Relaxed point defects in SrCaTi2O6 (Pmn21)

Each is one defect in a periodic cell, named by the atoms that it adds and removes. Nearby atoms may have rearranged, and its site needn't be the most stable one. Unless it was free, the lattice is the bulk crystal's, which may come from another functional.

O in place of one Sr atom (Ca8O49Sr7Ti16, charge +2), loosely relaxed in r2SCAN:
80
Lattice="7.7172 5.4792 -5.4745 7.7172 -5.4792 -5.4745 -7.7172 5.4792 -5.4745" pbc="T T T"
O 5.583 5.591 -14.905
O 7.687 4.108 -13.849
Ti 5.765 4.187 -13.673
Sr 3.822 6.879 -13.657
O 3.839 3.996 -13.351
O 6.04 2.435 -12.454
O 9.384 2.76 -12.206
O 1.866 8.301 -12.218
O 5.845 5.286 -12.14
O 3.839 1.185 -11.294
O 11.595 1.394 -11.208
O 3.867 6.791 -11.076
Ti 9.781 1.374 -10.966
Ti 1.88 1.458 -10.957
Ti 5.579 1.513 -10.908
Sr 7.739 4.188 -10.926
Ca 3.835 4.301 -10.933
Ti 1.953 6.886 -10.95
Sr 0.039 9.611 -10.918
O -0.006 6.854 -10.801
O 7.65 0.895 -10.69
O -0.018 1.396 -10.524
O 5.569 2.917 -9.775
O 10.015 -0.154 -9.714
O 2.115 -0.131 -9.686
O 2.04 5.36 -9.699
O 2.219 2.687 -9.598
O 9.623 2.538 -9.49
O 2.004 8.114 -9.485
O 5.489 0.16 -9.411
O 5.723 5.606 -9.408
O -1.904 5.643 -9.29
O 0.01 3.89 -8.46
O 7.697 -1.228 -8.366
O 7.695 3.969 -8.351
Ti 5.817 -1.281 -8.278
Ti 9.649 -1.311 -8.305
Ti -1.905 4.018 -8.328
Sr 3.885 6.901 -8.257
Ca 0.089 6.993 -8.301
Ti 1.937 -1.315 -8.208
Ti 1.898 4.163 -8.184
Ti 5.796 4.204 -8.183
Ca 0.057 1.404 -8.129
Sr 3.808 1.43 -8.122
Ca 7.767 1.44 -8.088
O 3.824 -1.473 -7.918
O 3.869 4.145 -7.945
O -3.803 4.214 -7.839
O -1.817 2.47 -7.083
O 6.074 -2.947 -7.005
O 9.517 0.108 -6.975
O 5.897 2.541 -6.996
O 1.772 5.635 -7.046
O 1.771 0.082 -6.937
O 9.394 -2.718 -6.807
O 1.883 2.75 -6.827
O 5.809 -0.177 -6.662
O 5.923 5.323 -6.646
O -1.475 5.191 -6.442
O -0.278 5.091 -5.769
Ca 3.821 -1.247 -5.562
O 3.847 1.283 -5.557
Ti 5.854 -4.057 -5.53
Sr 7.749 -1.313 -5.518
Ti 5.788 1.422 -5.472
Ti -1.881 1.498 -5.494
Ti 1.888 1.484 -5.482
Ca 3.948 4.186 -5.51
Ca -3.894 4.147 -5.411
O -0.005 1.277 -5.264
O 5.472 -2.516 -4.329
O 5.597 2.892 -4.263
O 2.092 -0.183 -4.212
O -2.157 2.883 -4.245
O 2.009 2.61 -3.993
Sr 3.843 1.411 -2.816
Ca 0.072 1.525 -2.834
Ti 1.919 -1.285 -2.707
O 1.603 0.101 -1.497

O in place of one Sr atom (Ca8O49Sr7Ti16, charge -2), loosely relaxed in r2SCAN:
80
Lattice="7.7172 5.4792 -5.4745 7.7172 -5.4792 -5.4745 -7.7172 5.4792 -5.4745" pbc="T T T"
O 7.713 4.043 -13.998
Ti 5.751 4.078 -13.687
Ti 9.588 4.107 -13.7
O 3.871 4.199 -13.349
O 6.076 5.671 -12.511
O 5.975 2.881 -12.25
O 9.438 2.873 -12.266
O 1.872 2.884 -12.192
O 11.581 1.536 -11.263
O 3.893 1.455 -11.201
O 3.86 6.915 -11.247
Ti 5.833 1.214 -10.962
Ti 9.634 1.244 -10.985
Ti 13.472 1.342 -10.981
Ti 1.947 1.381 -10.996
Ca 3.854 3.899 -10.961
Sr 7.712 4.142 -10.972
Ti 1.93 6.782 -10.966
O 0.009 1.383 -10.646
O 7.736 1.443 -10.636
O 0.003 6.815 -10.583
O 2.195 -0.16 -9.775
O 10.208 -0.087 -9.816
O 13.259 -0.14 -9.796
O 2.201 5.3 -9.801
O 5.509 5.328 -9.768
O 5.426 -0.134 -9.745
O 2.108 2.636 -9.468
O 5.615 2.639 -9.486
O 9.844 2.651 -9.498
O 2.155 8.12 -9.518
O 8.02 -0.796 -9.216
O 0.004 4.087 -8.527
O 7.721 4.145 -8.477
Ti 9.643 -1.354 -8.329
Sr 3.828 1.3 -8.258
Ti 5.757 4.069 -8.262
Sr 3.833 6.716 -8.253
O 7.655 -1.77 -8.185
Ti 5.649 -1.419 -8.229
Sr 11.606 1.304 -8.242
Ca -0.009 1.546 -8.218
Ca 7.72 1.505 -8.226
Ti -1.888 4.086 -8.172
Ti 1.883 4.081 -8.159
Ti 9.668 4.074 -8.246
Ca -0.003 6.988 -8.18
O -3.849 4.148 -7.853
O 3.858 4.134 -7.852
O 3.838 -1.284 -7.814
O 6.088 0.184 -7.073
O 9.366 0.173 -7.063
O -1.713 5.711 -7.091
O 1.728 5.708 -7.097
O 1.626 0.186 -7.04
O 6.019 5.669 -7.029
O -1.736 2.839 -6.77
O 1.741 2.831 -6.773
O 6.006 2.862 -6.762
O 9.434 2.854 -6.779
O 5.9 -2.582 -6.727
O 3.865 1.429 -5.778
Sr 7.728 -1.337 -5.526
Ti 5.78 1.296 -5.517
Ti -1.897 1.383 -5.514
Ti 1.875 1.383 -5.49
Ca -3.889 3.912 -5.457
Ca 3.907 3.878 -5.464
Sr 7.719 4.186 -5.516
Ca 3.834 -1.567 -5.43
O -0.004 1.257 -5.076
O 5.524 -0.172 -4.322
O 2.205 -0.144 -4.294
O 5.613 -2.835 -3.997
O -2.233 2.648 -4.012
O 2.198 2.626 -4.013
O 5.567 2.644 -4.03
Sr 3.864 1.265 -2.752
Ca -0.001 1.309 -2.749
O 1.701 0.179 -1.55

O in place of one Sr atom (Ca8O49Sr7Ti16, charge -4), loosely relaxed in r2SCAN:
80
Lattice="7.7172 5.4792 -5.4745 7.7172 -5.4792 -5.4745 -7.7172 5.4792 -5.4745" pbc="T T T"
O 7.721 4.04 -13.987
Ti 5.772 4.135 -13.672
O 3.875 4.054 -13.282
O 6.069 5.585 -12.482
O 6.058 2.763 -12.213
O 9.388 2.763 -12.216
O 3.879 6.924 -11.235
O 3.81 1.484 -11.12
O 11.63 1.482 -11.124
Ti 6.153 1.252 -10.969
Ti 9.293 1.251 -10.968
Ti 1.97 1.353 -10.966
Ti 13.471 1.354 -10.966
Ca 3.927 3.873 -10.891
Sr 0.004 4.143 -10.944
Sr 7.722 4.183 -10.924
Ti 2.001 6.84 -10.914
O 0.005 6.707 -10.67
O 0.004 1.195 -10.597
O 7.723 1.762 -9.963
O 2.243 -0.268 -9.747
O 13.198 -0.271 -9.749
O 5.513 -0.117 -9.674
O 9.927 -0.117 -9.674
O 2.252 5.253 -9.744
O 5.498 5.329 -9.734
O -1.974 2.567 -9.451
O 1.982 2.569 -9.454
O 5.548 2.673 -9.536
O 9.898 2.677 -9.54
O -2.06 7.994 -9.428
O 2.068 7.996 -9.431
O 0.005 4.226 -8.464
O 7.721 -1.474 -8.437
O 7.723 4.098 -8.418
Ti 5.841 -1.331 -8.263
Ti 9.596 -1.333 -8.262
Sr 3.865 1.314 -8.274
Sr 11.573 1.312 -8.274
Ti 5.762 4.06 -8.287
Ti 9.677 4.062 -8.288
Ca 0.001 7.106 -8.337
Ti 1.949 -1.347 -8.197
Ca 0.003 1.562 -8.217
Ti -1.904 4.134 -8.167
Ti 1.903 4.134 -8.169
Sr -3.892 6.809 -8.159
Sr 3.896 6.806 -8.166
O -3.881 3.897 -7.919
O 3.893 3.899 -7.922
O 3.853 -1.424 -7.811
Ca 7.72 1.515 -7.82
O 1.658 0.102 -7.005
O 6.009 0.08 -6.983
O 9.434 0.08 -6.982
O 5.971 5.588 -7.003
O -2.202 5.476 -6.945
O 2.213 5.473 -6.944
O 6.046 -2.707 -6.775
O 9.394 -2.707 -6.778
O -1.669 2.755 -6.783
O 1.684 2.753 -6.786
O 6.029 2.78 -6.728
O 9.416 2.777 -6.732
O 0.006 6.082 -6.381
O 3.85 1.441 -5.759
Ca -3.698 4.122 -5.556
Ca 3.697 4.12 -5.56
Ti -1.871 1.448 -5.463
Ti 1.873 1.448 -5.463
Sr 7.723 4.198 -5.521
Ca 3.796 -1.604 -5.42
Ti 5.72 1.36 -5.44
O 0.005 1.217 -5.018
O 5.477 -0.228 -4.27
O 2.232 -0.148 -4.257
O -2.171 2.635 -4.029
O 2.185 2.639 -4.034
Ca -0.001 1.469 -2.629
O 1.755 0.108 -1.528

O in place of one Sr atom (Ca8O49Sr7Ti16, charge +1, atomic moments summing to 0.9 μB), loosely relaxed in r2SCAN:
80
Lattice="7.7172 5.4792 -5.4745 7.7172 -5.4792 -5.4745 -7.7172 5.4792 -5.4745" pbc="T T T"
O 5.576 5.594 -14.9
O 7.685 4.098 -13.854
Ti 5.765 4.192 -13.669
O 3.839 3.99 -13.342
O 6.055 2.411 -12.447
O 9.384 2.778 -12.189
O 1.866 8.316 -12.205
O 5.846 5.275 -12.132
O 3.834 1.172 -11.301
O 11.595 1.389 -11.219
O 3.867 6.791 -11.08
Ti 9.791 1.373 -10.976
Ti 1.874 1.463 -10.953
Ca 3.834 4.319 -10.952
Ti 1.955 6.888 -10.95
Ti 5.563 1.515 -10.897
Sr 7.741 4.198 -10.923
Sr 0.043 9.603 -10.909
O -0.004 6.861 -10.791
O 7.647 0.867 -10.673
O -0.024 1.397 -10.515
O 5.541 2.928 -9.782
O 10.026 -0.174 -9.733
O 2.109 -0.143 -9.695
O 2.045 5.342 -9.722
O 2.221 2.668 -9.579
O 9.622 2.512 -9.478
O 2.015 8.105 -9.478
O 5.492 0.171 -9.408
O 5.728 5.617 -9.397
O -1.894 5.645 -9.278
O 0.01 3.876 -8.473
O 7.698 -1.268 -8.366
O 7.691 3.95 -8.359
Ti 5.832 -1.278 -8.273
Ti 9.648 -1.304 -8.307
Ti -1.913 4.009 -8.347
Sr 3.884 6.907 -8.262
Ca 0.091 7.018 -8.328
Ti 1.938 -1.315 -8.203
Sr 11.533 1.401 -8.184
Ti 1.896 4.176 -8.187
Ti 5.791 4.212 -8.185
Ca 0.078 1.425 -8.115
Sr 3.806 1.435 -8.106
Ca 7.783 1.461 -8.052
O 3.824 -1.47 -7.917
O 3.868 4.16 -7.941
O -3.799 4.21 -7.83
O -1.815 2.455 -7.098
O 1.75 5.655 -7.065
O 6.072 -2.959 -7.015
O 9.51 0.133 -7.002
O 5.891 2.537 -6.996
O 1.77 0.093 -6.947
O 9.4 -2.703 -6.784
O 1.886 2.763 -6.814
O 5.815 -0.181 -6.661
O 5.932 5.313 -6.635
O -1.459 5.165 -6.421
O -0.279 5.09 -5.768
Ca 3.821 -1.22 -5.579
Ti 5.854 -4.061 -5.536
Sr 7.746 -1.297 -5.524
O 3.847 1.278 -5.549
Ti 5.787 1.426 -5.473
Ti -1.877 1.503 -5.496
Ti 1.893 1.493 -5.479
Ca 3.957 4.174 -5.508
Ca -3.921 4.12 -5.406
O -0.002 1.281 -5.263
O 5.459 -2.507 -4.348
O -2.161 2.89 -4.257
O 5.602 2.894 -4.265
O 2.091 -0.201 -4.219
O 2.01 2.592 -3.975
Ca 0.075 1.553 -2.855
Sr 3.852 1.406 -2.818
Ti 1.91 -1.282 -2.71
O 1.587 0.113 -1.51

O in place of one Sr atom (Ca8O49Sr7Ti16, charge -1, atomic moments summing to 0.9 μB), loosely relaxed in r2SCAN:
80
Lattice="7.7172 5.4792 -5.4745 7.7172 -5.4792 -5.4745 -7.7172 5.4792 -5.4745" pbc="T T T"
O 7.721 4.044 -13.997
Ti 5.824 4.083 -13.69
Ti 9.612 4.102 -13.694
O 3.877 4.171 -13.246
O 6.092 5.653 -12.498
O 6.002 2.85 -12.259
O 9.439 2.855 -12.244
O 3.851 6.907 -11.26
O 3.866 1.492 -11.213
O 11.584 1.521 -11.23
Ti 1.942 1.338 -10.97
Ti 5.831 1.255 -10.975
Ti 9.61 1.29 -11.006
Ti 13.49 1.334 -10.968
Sr 7.715 4.16 -10.96
Ti 1.942 6.787 -10.969
Ca 3.879 3.905 -10.862
O 7.724 1.483 -10.652
O 0.008 1.316 -10.611
O 0 6.826 -10.59
O 2.221 -0.166 -9.755
O 13.223 -0.152 -9.756
O 2.195 5.308 -9.796
O 5.51 5.336 -9.759
O 5.4 -0.121 -9.729
O 10.103 -0.117 -9.747
O 7.821 -0.706 -9.479
O 2.093 2.644 -9.488
O 5.606 2.653 -9.498
O 9.833 2.651 -9.491
O 2.154 8.123 -9.501
O 7.697 -1.665 -8.487
O 0.005 4.117 -8.518
O 7.717 4.126 -8.465
Sr 11.616 1.329 -8.251
Ti 5.623 -1.405 -8.225
Ti 9.807 -1.371 -8.231
Sr 3.833 1.32 -8.247
Ca 0.001 1.545 -8.198
Ca 7.726 1.526 -8.228
Ti -1.877 4.083 -8.161
Ti 1.887 4.078 -8.161
Ti 5.777 4.077 -8.244
Ti 9.664 4.077 -8.243
Sr 3.838 6.711 -8.248
Ca -0.008 6.947 -8.199
O -3.849 4.126 -7.877
O 3.851 4.125 -7.876
O 3.839 -1.312 -7.764
O 6.092 0.144 -7.059
O 9.332 0.15 -7.074
O -1.735 5.692 -7.064
O 1.741 5.702 -7.074
O 1.629 0.175 -7.028
O 6.011 5.637 -7.003
O 6.028 -2.65 -6.814
O 9.443 -2.634 -6.787
O -1.736 2.815 -6.796
O 1.74 2.822 -6.782
O 5.994 2.836 -6.776
O 9.438 2.839 -6.773
O 3.865 1.423 -5.777
Sr 7.726 -1.316 -5.516
Ti 5.782 1.296 -5.509
Ti -1.887 1.38 -5.489
Ti 1.884 1.395 -5.475
Ca -3.871 3.904 -5.484
Ca 3.891 3.889 -5.487
Sr 7.716 4.152 -5.525
Ca 3.831 -1.545 -5.376
O -0.002 1.274 -5.054
O 5.528 -0.157 -4.306
O 2.201 -0.144 -4.281
O 5.631 -2.818 -4.037
O -2.267 2.664 -4.038
O 2.243 2.656 -4.023
O 5.565 2.656 -4.031
Sr 3.882 1.244 -2.761
Ca 0.015 1.391 -2.696
O 1.711 0.161 -1.529

O in place of one Sr atom (Ca8O49Sr7Ti16, charge -3, atomic moments summing to 0.9 μB), loosely relaxed in r2SCAN:
80
Lattice="7.7172 5.4792 -5.4745 7.7172 -5.4792 -5.4745 -7.7172 5.4792 -5.4745" pbc="T T T"
O 7.723 4.008 -13.972
Ti 5.773 4.124 -13.694
O 3.88 4.038 -13.279
O 6.062 5.583 -12.491
O 6.074 2.734 -12.223
O 9.371 2.733 -12.223
O 3.885 6.925 -11.212
O 3.815 1.471 -11.143
O 11.63 1.471 -11.143
Ti 1.948 1.355 -10.973
Ti 13.494 1.355 -10.973
Sr 7.721 4.205 -10.973
Ti 5.988 1.293 -10.945
Ti 9.453 1.294 -10.944
Ca 3.902 3.906 -10.896
Sr 0.004 4.146 -10.939
Ti 1.985 6.846 -10.919
O 0.005 1.185 -10.588
O 0.006 6.708 -10.625
O 7.721 1.802 -10.095
O 2.241 -0.264 -9.753
O 13.202 -0.267 -9.755
O 5.47 -0.113 -9.665
O 9.972 -0.111 -9.664
O 2.26 5.247 -9.749
O 5.516 5.31 -9.736
O -1.961 2.577 -9.463
O 1.972 2.58 -9.467
O 5.504 2.644 -9.536
O 9.939 2.647 -9.536
O -2.07 8.002 -9.433
O 2.082 8.005 -9.436
O 7.722 4.009 -8.458
O 7.721 -1.43 -8.433
O 0.005 4.307 -8.434
Ti 5.834 -1.328 -8.261
Ti 9.601 -1.329 -8.262
Ti 5.771 4.078 -8.287
Ti 9.668 4.08 -8.287
Ti 1.947 -1.356 -8.22
Sr 3.837 1.316 -8.239
Sr 11.602 1.316 -8.239
Ca 0.002 1.556 -8.211
Ti -1.914 4.15 -8.182
Ti 1.916 4.151 -8.182
Sr 3.91 6.801 -8.191
Ca 0.001 7.014 -8.226
Ca 7.721 1.496 -7.878
O -3.885 3.93 -7.903
O 3.895 3.93 -7.901
O 3.848 -1.442 -7.805
O 1.666 0.102 -7.015
O 6.011 0.079 -6.976
O 9.434 0.078 -6.975
O -2.137 5.539 -6.989
O 2.147 5.535 -6.985
O 6.004 5.577 -7.016
O 6.052 -2.713 -6.779
O 9.391 -2.713 -6.781
O -1.682 2.764 -6.794
O 1.693 2.761 -6.797
O 6.034 2.763 -6.735
O 9.412 2.762 -6.736
O 0.003 5.972 -6.049
O 3.844 1.444 -5.738
Ti -1.869 1.456 -5.481
Ti 1.871 1.456 -5.48
Ca -3.711 4.089 -5.547
Ca 3.71 4.089 -5.548
Sr 7.722 4.18 -5.515
Ca 3.821 -1.571 -5.423
Ti 5.735 1.367 -5.446
O 0.005 1.22 -5.045
O 2.211 -0.168 -4.261
O 5.47 -0.235 -4.278
O -2.142 2.634 -4.026
O 2.155 2.637 -4.03
Sr 3.81 1.323 -2.716
Ca 0 1.516 -2.666
O 1.721 0.097 -1.541

O in place of one Ca atom (Ca7O49Sr8Ti16, charge +2), loosely relaxed in r2SCAN:
80
Lattice="7.7172 5.4792 -5.4745 7.7172 -5.4792 -5.4745 -7.7172 5.4792 -5.4745" pbc="T T T"
O 7.715 3.703 -13.971
Ti 5.807 3.98 -13.782
Ti 9.629 3.98 -13.782
O 3.918 4.331 -13.333
O 6.549 5.706 -12.549
O 1.887 2.901 -12.229
O 5.833 2.935 -12.181
O 9.597 2.939 -12.177
O 1.938 8.373 -12.177
O 3.911 6.632 -11.24
O 3.852 1.382 -11.105
O 11.578 1.381 -11.106
Ti 5.78 1.331 -10.968
Ti 9.652 1.33 -10.969
Ti 1.953 6.786 -10.993
Ti 1.904 1.328 -10.915
Ti 13.529 1.327 -10.915
O -0.002 1.465 -10.914
Ca 3.852 3.986 -10.897
Sr -0.002 4.105 -10.932
Sr 7.715 4.053 -10.869
O 7.715 1.406 -10.681
O -0.001 6.97 -10.703
O 5.686 5.329 -9.793
O 9.816 -0.152 -9.747
O 2.067 -0.148 -9.744
O 5.616 -0.149 -9.746
O 13.363 -0.146 -9.744
O 2.037 5.383 -9.736
O 5.634 2.644 -9.456
O 9.795 2.64 -9.452
O 2.115 2.713 -9.534
O 2.275 8.128 -9.522
O 7.715 -1.539 -8.429
O -0.002 4.185 -8.354
Sr 3.821 1.339 -8.254
Sr 11.614 1.341 -8.253
Ca 7.717 1.497 -8.251
O 7.716 3.99 -8.294
Ca -0.003 6.742 -8.289
Ti 5.763 -1.333 -8.171
Ti 9.674 -1.332 -8.17
Ti -1.898 4.019 -8.209
Ti 1.897 4.018 -8.207
Ti 5.764 4.09 -8.212
Ti 9.67 4.09 -8.211
Sr -3.856 6.754 -8.162
Sr 3.856 6.753 -8.163
O -3.849 4.221 -8.018
O 3.846 4.22 -8.018
O 3.795 -1.148 -7.858
O 0.001 0.82 -7.656
O 1.166 0.23 -7.078
O 6.096 0.197 -7.045
O 9.335 0.199 -7.048
O -1.734 5.681 -6.997
O 1.729 5.686 -7.001
O 5.966 5.661 -7.016
O 5.825 -2.582 -6.761
O -1.948 2.913 -6.68
O 1.945 2.915 -6.676
O 5.776 2.891 -6.707
O 3.803 1.154 -5.765
Ti 5.761 1.307 -5.519
Ca -3.861 4.031 -5.489
Ca 3.86 4.03 -5.49
Sr 7.717 4.15 -5.542
Sr 0.001 4.183 -5.509
Ca 3.86 -1.494 -5.426
Ti -1.903 1.458 -5.356
Ti 1.901 1.459 -5.354
O -0.002 1.559 -5.005
O 2.03 -0.153 -4.321
O 5.68 -0.092 -4.258
O 5.598 -2.763 -4.065
O 5.438 2.653 -4.052
O -2.272 2.67 -4.011
O 2.266 2.665 -4.005
Ca 0.001 1.496 -2.585
O 1.748 0.184 -1.543

O in place of one Ca atom (Ca7O49Sr8Ti16, charge -2), loosely relaxed in r2SCAN:
80
Lattice="7.7172 5.4792 -5.4745 7.7172 -5.4792 -5.4745 -7.7172 5.4792 -5.4745" pbc="T T T"
O 7.754 3.882 -13.979
Ti 5.818 4.147 -13.746
Ti 9.606 4.117 -13.685
O 6.197 5.996 -13.465
O 3.93 4.242 -13.338
O 6.016 2.784 -12.263
O 9.471 2.829 -12.257
O 1.824 2.904 -12.22
O 6.095 5.423 -12.117
O 3.878 1.448 -11.192
O 11.579 1.497 -11.209
O 3.889 6.929 -11.232
Ti 5.802 1.347 -11.001
Ti 9.67 1.329 -10.974
Ti 13.533 1.315 -10.97
Ti 1.917 1.361 -10.911
Ca 3.896 3.97 -10.939
Sr 7.781 4.091 -10.904
Sr 0.03 4.166 -10.94
Ti 1.964 6.822 -10.939
O 0.014 1.413 -10.8
O 7.735 1.36 -10.557
O 0.025 6.865 -10.588
O 13.25 -0.287 -10.049
O 5.544 -0.163 -9.752
O 9.934 -0.135 -9.76
O 2.212 5.362 -9.757
O 2.186 -0.124 -9.75
O 5.527 5.368 -9.732
O 2.198 2.72 -9.531
O 5.6 2.685 -9.491
O 9.842 2.693 -9.511
O 2.225 8.172 -9.53
O 7.755 -1.457 -8.48
O 0.016 4.203 -8.462
O 7.735 4.09 -8.436
Sr 3.848 1.302 -8.251
Ti 9.674 -1.384 -8.229
Ti 5.779 -1.309 -8.161
Sr 11.546 1.332 -8.242
Ca 7.741 1.57 -8.16
Ti -1.875 3.982 -8.201
Ti 1.907 4.036 -8.205
Ti 5.776 4.119 -8.205
Sr -3.828 6.751 -8.208
Sr 3.828 6.77 -8.191
Ca -0.023 6.932 -8.181
O -3.837 4.168 -7.863
O 3.866 4.189 -7.854
O 3.877 -1.275 -7.843
O 6.035 5.748 -7.114
O 6.11 0.22 -7.041
O 9.401 0.204 -7.028
O -1.667 5.631 -6.99
O 1.687 5.659 -6.998
O 1.718 0.097 -6.929
O 5.99 2.898 -6.75
O 9.477 2.871 -6.774
O 5.972 -2.545 -6.736
O -1.796 2.908 -6.664
O 1.83 2.909 -6.702
O 3.877 1.42 -5.77
Ti 1.895 1.316 -5.523
Ca 3.828 3.863 -5.475
Sr 0.017 4.178 -5.49
Sr 7.744 4.185 -5.494
Ca 3.87 -1.524 -5.443
Ti 5.787 1.349 -5.442
Ca -3.841 3.963 -5.449
Ti -1.903 1.438 -5.333
O 0.029 1.439 -5.014
O 2.204 -0.115 -4.256
O 5.553 -0.131 -4.294
O 5.542 -2.779 -4.061
O -2.162 2.647 -3.952
O 5.56 2.634 -4.026
O 2.221 2.67 -3.997
Ti 1.968 -1.348 -2.728
Ca 0.045 1.555 -2.611
O 1.732 0.195 -1.531

O in place of one Ca atom (Ca7O49Sr8Ti16, charge -4), loosely relaxed in r2SCAN:
80
Lattice="7.7172 5.4792 -5.4745 7.7172 -5.4792 -5.4745 -7.7172 5.4792 -5.4745" pbc="T T T"
O 7.709 4.004 -13.952
Ti 5.803 4.093 -13.689
Ti 9.621 4.094 -13.685
O 3.871 4.187 -13.296
O 5.973 5.612 -12.44
O 6.016 2.826 -12.221
O 9.404 2.825 -12.219
O 1.844 2.909 -12.158
O 3.882 1.426 -11.2
O 11.535 1.411 -11.204
O 3.826 6.874 -11.202
Ti 5.795 1.27 -10.965
Ti 9.625 1.266 -10.968
Ti 1.925 6.752 -10.961
Ti 5.798 6.817 -11.037
Ti 1.901 1.345 -10.926
Ti 13.523 1.345 -10.929
Ca 3.846 3.91 -10.868
Sr 7.711 4.193 -10.934
O -0.007 1.386 -10.839
O -0.009 6.925 -10.659
O 7.709 1.272 -10.517
O 2.175 -0.163 -9.772
O 5.496 -0.23 -9.77
O 9.918 -0.234 -9.771
O 13.244 -0.16 -9.769
O 2.217 5.308 -9.829
O 5.539 5.304 -9.77
O 5.615 2.592 -9.471
O 9.811 2.591 -9.473
O 2.146 2.669 -9.516
O 2.145 8.118 -9.462
O -0.015 4.863 -8.894
O 7.704 -1.548 -8.392
O 7.714 4.096 -8.444
Ti 5.724 -1.45 -8.234
Ti 9.699 -1.449 -8.228
Sr 3.821 1.298 -8.23
Sr 11.599 1.297 -8.228
Ca 7.706 1.625 -8.151
Ti -1.583 3.944 -8.213
Ti 1.546 3.937 -8.215
Ti 5.705 4.1 -8.223
Sr -3.807 6.658 -8.237
Sr 3.792 6.651 -8.238
Ca -0.006 7.01 -8.191
O -3.867 4.136 -7.933
O 3.861 4.133 -7.929
O 3.826 -1.293 -7.823
O -0.014 2.948 -7.775
O 6.066 0.219 -7.07
O 9.346 0.22 -7.074
O 1.724 0.132 -6.966
O -1.637 5.604 -6.992
O 1.614 5.6 -6.995
O 5.979 5.68 -7.029
O 5.849 -2.569 -6.681
O 5.949 2.901 -6.733
O 9.482 2.904 -6.727
O -2.033 2.964 -6.518
O 2.006 2.967 -6.518
Sr 7.711 -1.304 -5.675
O 3.872 1.409 -5.734
Ti 1.909 1.336 -5.562
Ti 5.775 1.279 -5.487
Ca -3.914 3.884 -5.524
Ca 3.895 3.894 -5.531
Sr 7.711 4.168 -5.496
Ca 3.853 -1.572 -5.397
Sr -0.013 4.054 -5.405
O -0.009 1.385 -5.077
O 5.476 -0.168 -4.357
O 2.165 -0.173 -4.293
O 5.551 -2.807 -4.047
O 5.552 2.644 -3.99
O -2.172 2.562 -3.897
O 2.144 2.561 -3.896
Ti 1.999 -1.385 -2.749
Ca 0 1.398 -2.703
O 1.732 0.2 -1.554

O in place of one Ca atom (Ca7O49Sr8Ti16, charge +1, atomic moments summing to 0.9 μB), loosely relaxed in r2SCAN:
80
Lattice="7.7172 5.4792 -5.4745 7.7172 -5.4792 -5.4745 -7.7172 5.4792 -5.4745" pbc="T T T"
O 7.715 3.73 -13.997
Ti 5.785 3.95 -13.804
Ti 9.651 3.952 -13.804
O 3.921 4.336 -13.325
O 6.592 5.742 -12.583
O 1.869 2.903 -12.23
O 5.857 2.945 -12.176
O 9.573 2.942 -12.178
O 1.923 8.372 -12.17
O 3.916 6.649 -11.259
O 3.852 1.374 -11.12
O 11.578 1.374 -11.118
Ti 5.779 1.334 -10.973
Ti 9.653 1.334 -10.973
Ti 1.955 6.779 -11
Ti 1.901 1.335 -10.917
Ti 13.533 1.335 -10.918
O -0.002 1.455 -10.88
Ca 3.861 3.984 -10.907
Sr 0 4.105 -10.922
Sr 7.717 4.04 -10.839
O -0.001 6.965 -10.683
O 7.714 1.401 -10.643
O 5.599 -0.162 -9.755
O 9.829 -0.16 -9.752
O 5.673 5.322 -9.803
O 2.073 -0.162 -9.745
O 13.357 -0.164 -9.747
O 2.055 5.369 -9.745
O 5.629 2.639 -9.452
O 9.8 2.64 -9.453
O 2.132 2.71 -9.534
O 2.294 8.104 -9.513
O 7.714 -1.533 -8.456
O -0.001 4.182 -8.372
Sr 3.829 1.342 -8.261
Sr 11.601 1.343 -8.262
O 7.715 3.977 -8.312
Ca -0.001 6.751 -8.29
Ti 5.768 -1.327 -8.169
Ti 9.671 -1.326 -8.168
Ca 7.72 1.518 -8.242
Ti -1.895 4.021 -8.214
Ti 1.895 4.021 -8.214
Ti 5.764 4.093 -8.208
Ti 9.669 4.092 -8.209
Sr -3.853 6.72 -8.141
Sr 3.853 6.721 -8.141
O -3.848 4.211 -7.99
O 3.845 4.212 -7.987
O 3.79 -1.142 -7.848
O -0.002 0.835 -7.647
O 6.102 0.205 -7.055
O 9.328 0.203 -7.052
O 1.12 0.262 -7.108
O -1.718 5.689 -7.005
O 1.714 5.688 -7.003
O 5.978 5.668 -7.022
O 5.843 -2.575 -6.754
O -1.919 2.911 -6.668
O 1.915 2.91 -6.668
O 5.79 2.894 -6.694
O 3.798 1.172 -5.782
Sr 7.716 4.158 -5.56
Ti 5.762 1.3 -5.525
Ca -3.862 4.045 -5.509
Ca 3.864 4.044 -5.508
Sr -0.001 4.198 -5.515
Ca 3.852 -1.496 -5.433
Ti -1.93 1.482 -5.327
Ti 1.928 1.483 -5.327
O -0.002 1.553 -5.01
O 2.042 -0.155 -4.325
O 5.661 -0.114 -4.274
O 5.583 -2.772 -4.058
O 5.421 2.623 -4.036
O -2.292 2.661 -3.985
O 2.287 2.661 -3.984
Ca -0.001 1.515 -2.57
O 1.736 0.187 -1.547
